Relaxed point defects in In2SnCdN4 (Pmc21)

Each is one defect in a periodic cell, named by the atoms that it adds and removes. Nearby atoms may have rearranged, and its site needn't be the most stable one. Unless it was free, the lattice is the bulk crystal's, which may come from another functional.

Sn in place of one N atom (Cd16In32N63Sn17, charge +3), loosely relaxed in r2SCAN+rVV10:
128
Lattice="-7.1101 0 11.4686 -7.1101 0 -11.4686 -7.1101 -12.1359 0" pbc="T T T"
N -14.242 -11.371 -9.471
N -12.281 -8.06 -9.306
N -9.009 -2.057 -9.342
N -10.646 -5.014 -9.236
In -8.883 -6.059 -8.597
In -12.4 -6.039 -8.575
Sn -10.649 -3.059 -8.615
Cd -7.114 -3.031 -8.607
In -5.326 -0.006 -8.576
N -10.631 -3.116 -6.554
N -10.628 -9.109 -6.515
N -8.71 -5.979 -6.452
N -8.821 -0.126 -6.504
N -12.609 -11.969 -6.422
N -12.392 -5.93 -6.437
N -7.072 -2.908 -6.334
In -12.413 -9.938 -5.673
Cd -10.536 -6.997 -5.705
In -8.852 -3.97 -5.716
In -12.403 -3.946 -5.69
Cd -10.765 -1.089 -5.737
Sn -7.095 -0.953 -5.712
In -16.496 -10.567 -5.492
Sn -13.764 -7.125 -5.54
N -7.116 -0.854 -3.658
N -7.085 -6.95 -3.64
N -8.983 -4.009 -3.564
N -5.207 -4.014 -3.591
N -16.143 -10.115 -3.502
N -12.305 -10.082 -3.531
N -8.993 -10.075 -3.532
N -14.142 -6.908 -3.544
N -12.296 -3.98 -3.547
N -3.567 -1.058 -3.515
N -10.633 -1.034 -3.49
N -10.634 -7.101 -3.444
In -12.428 -12.121 -2.87
In -8.913 -12.133 -2.904
In -5.315 -6.018 -2.86
Cd -7.087 -2.995 -2.867
Cd -14.211 -9.084 -2.847
Sn -10.652 -9.068 -2.833
Cd -7.11 -9.063 -2.814
In -15.968 -6.049 -2.832
In -12.353 -5.98 -2.784
In -8.863 -6.028 -2.846
Sn -10.629 -3.001 -2.843
In -8.873 -0.036 -2.753
N -17.762 -9.054 -0.768
N -10.682 -9.04 -0.75
N -10.643 -2.957 -0.782
N -3.545 -2.981 -0.838
N -12.536 -0.053 -0.752
N -1.687 -0.061 -0.755
N -15.86 -6.102 -0.693
N -12.538 -6.067 -0.659
N -8.753 -6.089 -0.672
N -5.425 -6.072 -0.72
N -5.465 -0.044 -0.721
N -14.247 -9.212 -0.595
N -14.204 -3.12 -0.598
N -7.099 -3.117 -0.594
N -8.778 -0.038 -0.637
N -7.098 -9.2 -0.46
Sn -7.116 -11.256 -0.08
Cd -10.678 -11.201 -0.059
Cd -17.793 -11.173 0.022
Sn -14.212 -11.176 0.028
In -15.993 -8.12 0.026
In -12.495 -8.107 -0.045
In -8.913 -8.11 -0.023
In -5.271 -8.071 -0.026
Sn -14.217 -5.083 0.024
Cd -10.653 -5.064 -0.002
Sn -7.075 -5.081 -0.003
Cd -3.526 -5.08 -0.011
In -12.427 -2.067 0.015
In -8.87 -2.074 0.045
In -5.307 -2.069 -0.012
In -1.78 -2.087 -0.019
N -14.224 -11.251 2.089
N -12.449 -8.068 2.113
N -14.222 -5.154 2.08
N -7.066 -5.177 2.061
N -5.201 -2.071 2.144
N -10.715 -11.142 2.216
N -16.134 -8.082 2.164
N -12.317 -2.02 2.176
N -8.994 -2.041 2.19
N -17.797 -11.06 2.271
Cd -6.961 -9.236 2.273
N -9.13 -8.093 2.258
N -10.695 -4.977 2.262
Sn -10.912 -9.2 2.725
In -8.893 -5.919 2.77
In -1.819 -0.046 2.818
Sn -17.752 -9.1 2.896
Cd -14.297 -9.134 2.879
In -12.458 -6.052 2.863
Sn -10.667 -3.009 2.887
Cd -7.09 -3.038 2.867
In -5.372 -0.075 2.874
In -8.912 -0.001 2.868
Sn -8.615 -8.441 4.358
N -10.738 -9.147 4.869
N -15.905 -12.092 5.024
N -12.591 -12.104 5.032
N -8.602 -6.332 4.986
N -12.559 -6.018 5.013
N -10.617 -3.124 4.952
N -14.276 -8.974 5.141
N -7.111 -2.978 5.143
In -8.855 -4.089 5.736
In -12.43 -3.986 5.735
Cd -10.7 -0.952 5.709
Sn -7.161 -0.989 5.736
In -16.02 -10.077 5.781
In -12.587 -10.075 5.762
Sn -14.217 -7.009 5.761
Cd -10.777 -6.963 5.851
N -7.115 -0.882 7.79
N -12.321 -10.086 7.898
N -8.993 -4.054 7.865
N -10.64 -7.113 8.039
Sn -10.651 -3.024 8.568
Cd -7.109 -3.009 8.601
In -5.319 -0.006 8.571
Sn -10.692 -9.074 8.655

Sn in place of one N atom (Cd16In32N63Sn17, charge +5), loosely relaxed in r2SCAN+rVV10:
128
Lattice="-7.1101 0 11.4686 -7.1101 0 -11.4686 -7.1101 -12.1359 0" pbc="T T T"
N -14.224 -11.285 -9.408
N -12.36 -8.122 -9.337
N -9 -2.075 -9.315
N -10.666 -5.042 -9.225
In -12.423 -6.093 -8.632
N -15.875 -12.125 -6.464
N -12.526 -12.099 -6.468
N -10.667 -3.152 -6.545
N -14.237 -9.019 -6.351
N -12.342 -6.209 -6.378
N -8.993 -6.21 -6.377
N -6.974 -2.898 -6.422
Sn -10.67 -7.651 -5.973
In -12.622 -3.84 -5.872
In -8.711 -3.835 -5.875
Cd -10.666 -0.974 -5.757
In -16.045 -10.1 -5.736
Sn -14.207 -7.064 -5.715
Sn -7.096 -0.949 -5.74
In -12.664 -10.195 -5.616
Cd -10.662 -5.234 -4.794
N -10.665 -7.243 -3.706
N -14.249 -7.003 -3.666
N -7.081 -7.003 -3.667
N -7.112 -0.916 -3.683
N -16.121 -10.113 -3.589
N -12.291 -4.08 -3.641
N -9.038 -4.077 -3.641
N -5.215 -4.05 -3.58
N -12.334 -10.137 -3.545
N -9 -10.141 -3.545
N -10.665 -1.051 -3.506
N -3.555 -1.091 -3.488
In -15.996 -12.133 -2.878
Sn -17.776 -9.115 -2.866
Cd -7.089 -3.033 -2.861
Sn -10.666 -9.175 -2.84
Cd -14.256 -9.122 -2.834
In -12.558 -6.126 -2.781
In -8.769 -6.126 -2.779
Sn -10.665 -2.969 -2.825
In -5.322 -0.065 -2.842
N -17.776 -9.073 -0.783
N -10.666 -9.043 -0.812
N -10.665 -3.012 -0.791
N -3.554 -3.01 -0.795
N -15.876 -6.123 -0.724
N -12.553 -6.138 -0.68
N -8.779 -6.137 -0.68
N -5.456 -6.122 -0.725
N -12.563 -0.06 -0.728
N -8.769 -0.061 -0.728
N -5.445 -0.063 -0.709
N -1.667 -0.064 -0.708
N -14.203 -9.232 -0.586
N -7.127 -9.232 -0.586
N -14.209 -3.163 -0.6
N -7.12 -3.162 -0.6
Cd -17.776 -11.222 -0.067
In -15.971 -8.148 -0.062
In -5.36 -8.148 -0.062
Sn -14.219 -11.211 0.001
Cd -10.667 -11.198 -0.003
Sn -7.114 -11.21 0.001
In -12.44 -8.173 0.036
In -8.89 -8.173 0.036
Sn -14.232 -5.129 0.018
Cd -10.667 -5.118 0.017
Sn -7.1 -5.128 0.017
Cd -3.556 -5.128 -0.026
In -12.441 -2.08 -0.006
In -8.889 -2.08 -0.005
In -5.328 -2.095 -0.005
In -1.781 -2.095 -0.003
N -14.218 -11.285 2.061
N -16.079 -8.125 2.134
N -14.231 -5.224 2.087
N -7.103 -5.223 2.086
N -12.297 -2.051 2.135
N -9.033 -2.051 2.135
N -10.666 -11.105 2.245
N -12.319 -8.136 2.169
N -9.011 -8.136 2.169
N -5.22 -2.074 2.153
N -17.775 -11.112 2.278
N -10.667 -5.042 2.266
Sn -17.776 -9.131 2.556
Cd -14.191 -9.174 2.839
Cd -7.139 -9.172 2.837
In -16.02 -6.094 2.836
Cd -14.186 -3.06 2.761
Cd -7.144 -3.059 2.762
Sn -3.556 -3.066 2.822
In -12.458 -0.047 2.843
In -8.873 -0.047 2.844
In -5.319 -0.04 2.845
In -1.793 -0.04 2.845
Sn -10.666 -9.143 2.865
In -12.432 -6.113 2.862
In -8.901 -6.112 2.862
Sn -10.666 -3.071 2.86
N -10.666 -9.153 4.927
N -10.667 -3.1 4.922
N -15.914 -12.101 5.001
N -12.566 -12.125 5.005
N -12.622 -6.046 5.015
N -8.712 -6.045 5.015
N -7.246 -2.899 5.047
N -14.207 -9.02 5.119
In -12.397 -10.1 5.733
Cd -10.667 -7.044 5.716
In -12.389 -4.037 5.748
In -8.944 -4.036 5.747
Cd -10.666 -1.01 5.74
Sn -7.124 -0.951 5.729
Sn -14.237 -7.064 5.754
In -15.776 -10.198 5.855
N -7.108 -0.92 7.786
N -12.321 -10.114 7.88
N -9.006 -4.051 7.888
N -10.664 -7.154 7.969
In -12.444 -12.134 8.591
Cd -14.187 -9.123 8.633
In -12.407 -6.074 8.595
In -8.922 -6.074 8.595
Sn -10.665 -3.054 8.613
Cd -7.131 -3.037 8.608
In -8.896 -0.068 8.628

Sn in place of one N atom (Cd16In32N63Sn17, charge -1), loosely relaxed in r2SCAN+rVV10:
128
Lattice="-7.1101 0 11.4686 -7.1101 0 -11.4686 -7.1101 -12.1359 0" pbc="T T T"
N -14.219 -11.41 -9.537
N -12.193 -8.019 -9.439
N -9.013 -2.056 -9.312
N -10.668 -5.012 -9.195
Sn -10.67 -9.107 -8.597
In -12.441 -6.084 -8.558
In -8.904 -6.097 -8.597
Sn -10.659 -3.05 -8.583
In -8.875 -0.022 -8.594
In -5.345 -0.026 -8.598
Sn -14.222 -9.144 -6.761
N -10.576 -9.154 -6.527
N -10.65 -3.089 -6.528
N -8.788 -6.041 -6.438
N -12.516 -5.884 -6.412
N -8.829 -0.14 -6.446
N -5.394 -0.139 -6.449
N -7.112 -2.977 -6.316
Cd -10.709 -7.038 -5.737
In -8.895 -4.01 -5.734
In -12.422 -3.914 -5.681
Cd -10.724 -1.02 -5.719
Sn -7.112 -1.005 -5.707
In -16.253 -10.291 -5.622
In -12.176 -10.298 -5.634
Sn -14.22 -6.799 -5.647
N -7.108 -6.942 -3.67
N -8.99 -10.072 -3.563
N -14.22 -6.851 -3.573
N -9.006 -4.009 -3.578
N -5.214 -4.004 -3.581
N -7.11 -0.89 -3.639
N -16.165 -10.151 -3.492
N -12.28 -10.143 -3.507
N -10.671 -7.115 -3.467
N -12.318 -3.988 -3.528
N -10.65 -1.061 -3.47
N -3.572 -1.057 -3.472
Cd -14.223 -9.069 -2.974
In -8.917 -12.118 -2.905
Sn -10.658 -9.082 -2.853
In -8.894 -6.036 -2.9
Cd -7.113 -9.052 -2.832
In -12.414 -6.018 -2.815
Sn -10.647 -3.016 -2.831
Cd -7.11 -3.021 -2.848
Sn -3.573 -3.012 -2.831
In -8.887 -0.026 -2.799
In -5.335 -0.019 -2.804
N -17.743 -9.063 -0.801
N -10.696 -9.064 -0.801
N -8.767 -6.062 -0.755
N -5.452 -6.055 -0.761
N -10.647 -2.981 -0.77
N -3.576 -2.977 -0.769
N -12.526 -0.067 -0.769
N -1.697 -0.065 -0.768
N -15.892 -6.096 -0.667
N -12.55 -6.098 -0.668
N -8.771 -0.05 -0.657
N -5.452 -0.047 -0.661
N -14.219 -9.207 -0.641
N -14.222 -3.132 -0.571
N -7.111 -3.127 -0.569
N -7.108 -9.197 -0.504
Sn -7.11 -11.26 -0.104
In -8.966 -8.074 -0.082
In -5.252 -8.067 -0.091
Cd -17.788 -11.17 0.012
Sn -14.222 -11.165 0.023
Cd -10.656 -11.17 0.012
In -15.98 -8.138 0.016
In -12.458 -8.14 0.017
Sn -14.22 -5.106 0.035
Cd -10.655 -5.1 0.03
Sn -7.11 -5.105 0.014
Cd -3.566 -5.096 0.031
In -12.432 -2.077 0.015
In -1.789 -2.075 0.016
In -8.883 -2.074 0.057
In -5.34 -2.07 0.057
N -9.12 -8.029 2.043
N -14.221 -11.26 2.087
Cd -7.098 -9.113 2.135
N -14.219 -5.197 2.095
N -7.109 -5.194 2.076
N -16.097 -8.129 2.165
N -12.333 -8.129 2.165
N -12.316 -2.06 2.155
N -9.002 -2.044 2.203
N -5.217 -2.043 2.203
N -17.794 -11.082 2.268
N -10.647 -11.083 2.267
N -10.66 -5.016 2.272
Cd -14.217 -9.125 2.872
Sn -10.655 -9.111 2.877
In -12.425 -6.098 2.872
In -8.887 -6.084 2.911
Cd -14.221 -3.056 2.873
Sn -10.67 -3.053 2.884
Cd -7.11 -3.074 2.901
In -8.908 -0.002 2.879
In -5.314 -0.002 2.879
N -10.754 -9.159 4.946
N -10.682 -3.091 4.939
N -15.88 -12.074 5.036
N -12.565 -12.075 5.036
N -12.541 -6.04 5.031
N -14.22 -8.969 5.132
N -8.813 -5.887 5.057
N -7.112 -2.9 5.172
Sn -14.22 -7.007 5.732
Cd -10.623 -7.041 5.73
In -12.439 -4.009 5.733
Cd -10.61 -1.024 5.748
Sn -7.112 -0.933 5.741
In -15.94 -10.043 5.751
In -12.501 -10.045 5.754
In -8.911 -3.916 5.788
N -7.111 -0.859 7.802
N -12.345 -10.073 7.909
N -9.015 -3.987 7.94
N -10.658 -7.116 8.002
In -12.414 -12.12 8.564
Sn -10.675 -9.084 8.616
In -12.433 -6.03 8.564
Cd -7.111 -2.984 8.627
In -8.916 -6.018 8.653

Sn in place of one N atom (Cd16In32N63Sn17, charge +2, atomic moments summing to 0.7 μB), loosely relaxed in r2SCAN+rVV10:
128
Lattice="-7.1101 0 11.4686 -7.1101 0 -11.4686 -7.1101 -12.1359 0" pbc="T T T"
N -14.219 -11.401 -9.506
N -12.284 -8.077 -9.297
N -9.011 -2.075 -9.321
N -10.667 -5.023 -9.209
In -8.897 -6.082 -8.59
In -12.436 -6.041 -8.558
Sn -10.667 -3.056 -8.6
In -8.896 -0.056 -8.624
Sn -14.218 -9.209 -6.831
N -10.553 -9.133 -6.52
N -10.652 -3.101 -6.54
N -8.806 -0.115 -6.461
N -5.404 -0.129 -6.461
N -8.785 -6.035 -6.436
N -12.53 -5.925 -6.414
N -7.113 -2.968 -6.325
Cd -10.688 -7.013 -5.72
Sn -14.232 -6.811 -5.653
In -8.892 -4.011 -5.726
In -12.429 -3.927 -5.69
Cd -10.734 -1.051 -5.728
Sn -7.106 -1.019 -5.694
In -16.451 -10.377 -5.629
In -12.005 -10.379 -5.635
N -16.141 -10.108 -3.559
N -12.295 -10.113 -3.56
N -14.219 -6.877 -3.596
N -7.108 -6.946 -3.647
N -8.998 -4.003 -3.576
N -5.219 -4.003 -3.576
N -7.107 -0.867 -3.643
N -8.99 -10.067 -3.538
N -10.668 -7.102 -3.461
N -12.313 -3.981 -3.544
N -10.635 -1.041 -3.485
N -3.576 -1.043 -3.482
In -19.52 -12.124 -2.9
In -8.913 -12.125 -2.898
Cd -14.216 -9.052 -2.924
In -8.892 -6.025 -2.88
In -5.326 -6.023 -2.879
Sn -10.654 -9.06 -2.848
Cd -7.109 -9.045 -2.795
In -12.416 -6.004 -2.829
Sn -10.643 -3.006 -2.844
Cd -7.108 -3.011 -2.843
Sn -3.573 -3.007 -2.842
In -8.879 -0.007 -2.805
In -5.333 -0.009 -2.805
N -17.744 -9.062 -0.787
N -10.698 -9.063 -0.789
N -10.64 -2.973 -0.786
N -3.578 -2.974 -0.782
N -12.516 -0.072 -0.758
N -1.701 -0.072 -0.756
N -15.886 -6.094 -0.684
N -12.555 -6.093 -0.686
N -8.771 -6.071 -0.725
N -5.45 -6.071 -0.724
N -8.769 -0.033 -0.671
N -5.45 -0.033 -0.672
N -14.221 -9.204 -0.636
N -14.219 -3.132 -0.584
N -7.108 -3.124 -0.572
N -7.111 -9.205 -0.427
Sn -7.108 -11.293 -0.105
Cd -17.78 -11.178 0.015
Sn -14.219 -11.163 0.027
Cd -10.659 -11.176 0.013
In -15.973 -8.124 0.006
In -12.467 -8.124 0.003
In -8.98 -8.066 -0.05
In -5.243 -8.068 -0.047
Sn -14.22 -5.102 0.027
Cd -10.669 -5.085 0.009
Sn -7.11 -5.095 0.022
Cd -3.553 -5.086 0.011
In -12.428 -2.094 0.003
In -8.882 -2.065 0.041
In -5.337 -2.064 0.042
In -1.789 -2.094 0.004
Cd -7.113 -9.16 2.027
N -14.22 -11.243 2.089
N -14.221 -5.199 2.086
N -7.111 -5.196 2.081
N -12.32 -2.073 2.146
N -16.121 -8.108 2.152
N -12.323 -8.108 2.151
N -9.051 -8.073 2.166
N -9.005 -2.04 2.189
N -5.215 -2.039 2.19
N -17.79 -11.088 2.276
N -10.649 -11.087 2.275
N -10.667 -5.021 2.256
In -12.434 -0.057 2.849
Sn -17.747 -9.126 2.879
Cd -14.222 -9.11 2.861
Sn -10.695 -9.124 2.875
In -12.435 -6.082 2.877
In -8.898 -6.039 2.909
Cd -14.22 -3.067 2.867
Sn -10.666 -3.055 2.87
Cd -7.111 -3.058 2.884
In -8.895 -0.01 2.882
In -5.325 -0.009 2.881
N -10.78 -9.13 4.945
N -10.681 -3.101 4.927
N -15.878 -12.068 5.041
N -12.557 -12.067 5.041
N -12.55 -6.033 5.032
N -14.223 -8.949 5.121
N -8.813 -5.913 5.053
N -7.11 -2.905 5.155
Cd -10.647 -7.009 5.749
In -12.44 -4.008 5.741
Cd -10.591 -1.051 5.743
Sn -7.108 -0.94 5.744
In -15.906 -10.046 5.78
In -12.54 -10.043 5.778
Sn -14.221 -6.995 5.752
In -8.905 -3.92 5.78
N -7.107 -0.853 7.802
N -12.337 -10.065 7.928
N -9.013 -3.982 7.927
N -10.659 -7.1 8.009
Sn -10.675 -9.058 8.622
In -8.912 -6.005 8.642
Cd -7.108 -2.982 8.618

Sn in place of one N atom (Cd16In32N63Sn17, charge +4, atomic moments summing to 0.7 μB), loosely relaxed in r2SCAN+rVV10:
128
Lattice="-7.1101 0 11.4686 -7.1101 0 -11.4686 -7.1101 -12.1359 0" pbc="T T T"
N -14.242 -11.374 -9.474
N -12.278 -8.061 -9.306
N -9.009 -2.063 -9.349
N -10.644 -5.017 -9.236
In -8.885 -6.067 -8.595
In -12.4 -6.039 -8.602
Sn -10.651 -3.06 -8.626
Cd -7.12 -3.042 -8.612
N -10.629 -3.115 -6.563
N -12.604 -12.045 -6.45
N -10.639 -9.11 -6.519
N -12.403 -5.925 -6.452
N -8.809 -0.121 -6.514
N -8.736 -6.002 -6.449
N -7.09 -2.931 -6.34
In -12.29 -10.101 -5.655
Cd -10.564 -7.005 -5.686
In -8.863 -3.992 -5.716
In -12.398 -3.914 -5.695
Cd -10.756 -1.088 -5.745
Sn -7.106 -0.984 -5.713
In -16.482 -10.59 -5.47
Sn -13.887 -6.909 -5.527
N -7.12 -0.853 -3.663
N -7.093 -6.952 -3.637
N -12.301 -3.986 -3.556
N -8.988 -4.015 -3.565
N -5.211 -4.014 -3.593
N -16.14 -10.117 -3.49
N -12.308 -10.077 -3.537
N -8.996 -10.073 -3.539
N -14.16 -6.899 -3.529
N -3.569 -1.051 -3.518
N -10.631 -1.035 -3.498
N -10.639 -7.1 -3.435
In -12.435 -12.134 -2.859
In -8.909 -12.132 -2.906
Cd -14.217 -9.088 -2.859
In -5.327 -6.016 -2.854
Cd -7.094 -2.998 -2.867
Sn -10.642 -9.064 -2.821
Cd -7.106 -9.065 -2.815
In -16 -6.028 -2.81
In -12.347 -5.978 -2.769
In -8.864 -6.03 -2.834
Sn -10.632 -3.002 -2.849
In -8.875 -0.044 -2.744
N -17.76 -9.055 -0.76
N -10.645 -2.96 -0.79
N -3.551 -2.981 -0.836
N -12.534 -0.053 -0.755
N -1.686 -0.062 -0.759
N -10.672 -9.04 -0.739
N -15.865 -6.103 -0.684
N -12.545 -6.075 -0.654
N -8.756 -6.094 -0.657
N -5.428 -6.074 -0.715
N -5.464 -0.041 -0.719
N -14.239 -9.21 -0.606
N -14.21 -3.127 -0.609
N -7.103 -3.115 -0.597
N -8.779 -0.039 -0.632
N -7.093 -9.204 -0.467
Sn -7.115 -11.257 -0.084
Cd -10.673 -11.207 -0.058
Cd -17.793 -11.175 0.022
Sn -14.214 -11.174 0.026
In -15.987 -8.124 0.029
In -12.489 -8.114 -0.036
In -8.895 -8.116 -0.014
In -5.273 -8.075 -0.027
Sn -14.221 -5.084 0.027
Cd -10.659 -5.064 -0.007
Sn -7.076 -5.077 -0.003
Cd -3.53 -5.078 -0.01
In -12.433 -2.073 -0.003
In -8.876 -2.076 0.044
In -5.313 -2.068 -0.011
In -1.78 -2.089 -0.026
N -14.224 -11.25 2.086
N -12.421 -8.078 2.123
N -14.226 -5.165 2.081
N -7.068 -5.168 2.062
N -5.203 -2.068 2.144
N -10.706 -11.141 2.218
N -16.126 -8.092 2.169
N -12.331 -2.037 2.154
N -9.003 -2.045 2.188
N -17.799 -11.067 2.274
Cd -6.939 -9.254 2.296
N -9.084 -8.101 2.308
N -10.706 -4.981 2.254
Sn -10.876 -9.2 2.73
In -8.901 -5.902 2.751
In -1.816 -0.055 2.808
Sn -17.75 -9.106 2.883
Cd -14.282 -9.137 2.875
In -12.461 -6.059 2.863
Sn -10.68 -3.013 2.873
Cd -7.094 -3.028 2.864
In -5.368 -0.069 2.865
In -12.436 -0.028 2.862
In -8.91 -0.005 2.862
Sn -8.582 -8.405 4.401
N -10.649 -9.134 4.873
N -10.646 -3.118 4.937
N -15.899 -12.084 5.02
N -12.572 -12.089 5.026
N -8.664 -6.261 4.983
N -12.574 -6.02 5.01
N -14.25 -8.973 5.139
N -7.115 -2.964 5.141
In -12.445 -3.991 5.734
In -8.885 -4.034 5.734
Cd -10.674 -0.977 5.707
Sn -7.146 -0.97 5.732
In -15.995 -10.069 5.776
In -12.558 -10.066 5.765
Sn -14.228 -7.009 5.765
Cd -10.802 -6.939 5.868
N -7.111 -0.876 7.786
N -12.312 -10.082 7.896
N -9.001 -4.045 7.863
N -10.647 -7.112 8.045
Sn -10.661 -3.017 8.572
Cd -7.111 -3.003 8.594
In -5.314 -0.003 8.57
Sn -10.689 -9.071 8.665

Sn in place of one Cd atom (Cd15In32N64Sn17, charge +2), relaxed in r2SCAN+rVV10:
128
Lattice="-7.1101 0 11.4686 -7.1101 0 -11.4686 -7.1101 -12.1359 0" pbc="T T T"
N -14.219 -11.106 -9.331
N -12.45 -8.189 -9.258
N -8.99 -2.045 -9.31
N -10.661 -5.025 -9.226
Sn -14.219 -9.126 -8.62
In -8.891 -6.081 -8.589
Sn -10.661 -3.049 -8.599
In -8.922 -0.042 -8.581
N -10.67 -9.155 -6.52
N -14.219 -9.018 -6.508
N -12.549 -6.038 -6.462
N -10.659 -3.091 -6.535
N -15.873 -12.103 -6.445
N -12.565 -12.103 -6.444
N -8.767 -6.029 -6.443
N -7.11 -2.943 -6.324
Sn -14.219 -7.007 -5.759
In -16.022 -10.095 -5.713
In -12.416 -10.095 -5.713
Cd -10.651 -7.027 -5.73
In -12.437 -3.995 -5.731
In -8.89 -4.003 -5.718
Cd -10.673 -0.974 -5.73
Sn -7.109 -0.975 -5.719
N -14.219 -6.981 -3.708
N -7.108 -6.941 -3.652
N -7.108 -0.873 -3.663
N -16.107 -10.081 -3.578
N -12.33 -10.082 -3.577
N -9.006 -10.089 -3.56
N -12.323 -4.028 -3.582
N -9.008 -4.017 -3.567
N -5.209 -4.016 -3.567
N -10.661 -7.12 -3.478
N -10.668 -1.047 -3.472
N -3.548 -1.048 -3.473
In -19.546 -12.12 -2.854
In -16.003 -12.123 -2.866
In -12.433 -12.124 -2.865
In -8.891 -12.121 -2.855
Sn -10.664 -9.083 -2.861
Cd -7.108 -9.07 -2.869
In -12.438 -6.058 -2.885
In -8.897 -6.043 -2.865
In -5.319 -6.042 -2.865
Sn -10.669 -3.02 -2.863
Cd -7.108 -3.006 -2.866
Sn -3.547 -3.02 -2.863
Cd -14.218 -9.082 -2.838
N -17.777 -9.052 -0.786
N -10.662 -9.052 -0.786
N -10.668 -2.976 -0.796
N -3.549 -2.977 -0.796
N -15.874 -6.112 -0.732
N -12.565 -6.112 -0.733
N -8.775 -6.103 -0.698
N -5.444 -6.103 -0.699
N -12.564 -0.032 -0.68
N -8.768 -0.036 -0.714
N -5.452 -0.036 -0.715
N -1.656 -0.032 -0.681
N -14.22 -9.198 -0.572
N -7.109 -9.189 -0.556
N -14.219 -3.138 -0.596
N -7.108 -3.129 -0.587
Cd -17.763 -11.177 -0.007
Sn -14.22 -11.179 0.01
Cd -10.677 -11.178 -0.007
Sn -7.11 -11.165 -0.007
In -15.999 -8.128 0.001
In -12.439 -8.129 0
In -8.896 -8.125 -0.026
In -5.323 -8.125 -0.027
Sn -14.219 -5.115 -0.005
Cd -10.683 -5.096 -0.022
Sn -7.109 -5.1 0.001
Cd -3.537 -5.096 -0.022
In -12.443 -2.077 0.002
In -8.891 -2.066 0.001
In -5.325 -2.066 0.002
In -1.774 -2.078 0.002
N -14.219 -11.247 2.075
N -14.219 -5.211 2.059
N -7.109 -5.2 2.065
N -8.877 -8.189 2.212
N -16.165 -8.106 2.156
N -12.274 -8.107 2.155
N -10.668 -5.024 2.242
N -12.339 -2.045 2.159
N -9.013 -2.048 2.155
N -5.204 -2.048 2.156
N -17.781 -11.091 2.254
N -10.657 -11.09 2.254
Sn -17.767 -9.144 2.893
Cd -14.22 -9.115 2.86
Sn -10.671 -9.143 2.893
In -12.437 -6.081 2.878
In -8.898 -6.048 2.864
In -5.321 -6.049 2.864
Cd -14.22 -3.088 2.875
Sn -10.668 -3.048 2.87
Cd -7.109 -3.049 2.861
In -12.408 -0.041 2.888
In -8.886 -0.024 2.872
In -5.333 -0.023 2.872
N -10.658 -9.154 4.948
N -10.669 -3.09 4.933
N -15.88 -12.096 5.025
N -12.557 -12.096 5.025
N -12.561 -6.029 5.025
N -8.778 -6.038 5.006
N -14.219 -8.998 5.136
N -7.109 -2.937 5.139
Cd -10.677 -7.027 5.738
In -12.439 -4.002 5.75
In -8.892 -3.995 5.738
Cd -10.656 -0.973 5.738
Sn -7.109 -0.96 5.747
In -15.989 -10.072 5.753
In -12.449 -10.072 5.753
Sn -14.219 -7.024 5.75
N -7.108 -0.874 7.813
N -12.321 -10.088 7.909
N -9.005 -4.029 7.886
N -10.665 -7.12 7.991
Sn -10.663 -9.083 8.607
In -8.889 -6.059 8.584
Cd -7.109 -3.013 8.593
